Relaxed structures: R-3m PtCoO2(0001) on Fddd Sc2S3(001)

11 cells of PtCoO2(0001) on 2 of Sc2S3(001), with [41-50] along [100]; the film is strained by +3.9% and −2.2% in the plane and +0.0% along its normal. The learned potential PET-MAD placed the film on the substrate, for up to three pairs of terminations. DFT then relaxed up to 6 Å on each side of the interface, with the rest of the substrate held and the rest of the film rigid, and the same atoms of each slab alone.

The strained slab of R-3m PtCoO2(0001) alone (22 Co, 44 O and 22 Pt atoms), relaxed in r2SCAN+rVV10:
88
Lattice="-4.2809 6.0181 0 -8.4602 -6.0181 0 0 0 23.04" pbc="T T F"
Pt -9.575 -4.411 6.662
Pt -6.878 -3.317 6.662
Pt -4.182 -2.222 6.662
Pt -9.204 -1.675 6.662
Pt -6.508 -0.581 6.662
Pt -11.531 -0.034 6.662
Pt -3.812 0.513 6.662
Pt -8.834 1.06 6.662
Pt -6.137 2.154 6.662
Pt -3.44 3.249 6.662
Pt -5.766 4.89 6.662
O -9.547 -4.424 8.675
O -6.85 -3.329 8.675
O -4.154 -2.235 8.675
O -9.176 -1.688 8.675
O -6.479 -0.594 8.675
O -11.502 -0.047 8.675
O -3.783 0.5 8.675
O -8.805 1.048 8.675
O -6.109 2.142 8.675
O -3.412 3.236 8.675
O -5.738 4.877 8.675
Co -7.894 -4.591 9.634
Co -5.198 -3.497 9.634
Co -10.22 -2.95 9.634
Co -7.524 -1.856 9.634
Co -4.827 -0.762 9.634
Co -9.85 -0.214 9.634
Co -2.131 0.333 9.634
Co -7.153 0.88 9.634
Co -4.457 1.974 9.634
Co -6.782 3.615 9.634
Co -4.086 4.709 9.634
O -8.568 -3.118 10.596
O -5.871 -2.024 10.596
O -10.893 -1.476 10.596
O -3.175 -0.929 10.596
O -8.197 -0.382 10.596
O -0.478 0.165 10.596
O -5.5 0.712 10.596
O -10.523 1.259 10.596
O -2.804 1.806 10.596
O -7.826 2.353 10.596
O -5.13 3.447 10.596
Pt -8.567 -3.121 12.597
Pt -5.87 -2.027 12.597
Pt -10.893 -1.48 12.597
Pt -3.174 -0.933 12.597
Pt -8.196 -0.386 12.597
Pt -0.477 0.161 12.597
Pt -5.5 0.708 12.597
Pt -10.522 1.256 12.597
Pt -2.803 1.803 12.597
Pt -7.825 2.35 12.597
Pt -5.129 3.444 12.597
O -8.57 -3.126 14.568
O -5.874 -2.032 14.568
O -10.896 -1.485 14.568
O -3.177 -0.937 14.568
O -8.2 -0.39 14.568
O -0.481 0.157 14.568
O -5.503 0.704 14.568
O -10.525 1.251 14.568
O -2.807 1.798 14.568
O -7.829 2.345 14.568
O -5.133 3.439 14.568
Co -9.618 -4.385 15.559
Co -6.921 -3.291 15.559
Co -4.225 -2.197 15.559
Co -9.247 -1.65 15.559
Co -6.55 -0.555 15.559
Co -11.573 -0.008 15.559
Co -3.854 0.539 15.559
Co -8.876 1.086 15.559
Co -6.18 2.18 15.559
Co -3.483 3.274 15.559
Co -5.809 4.916 15.559
O -7.955 -4.557 16.423
O -5.259 -3.463 16.423
O -10.281 -2.916 16.423
O -7.584 -1.821 16.423
O -4.888 -0.727 16.423
O -9.91 -0.18 16.423
O -2.191 0.367 16.423
O -7.214 0.914 16.423
O -4.517 2.008 16.423
O -6.843 3.65 16.423
O -4.146 4.744 16.423
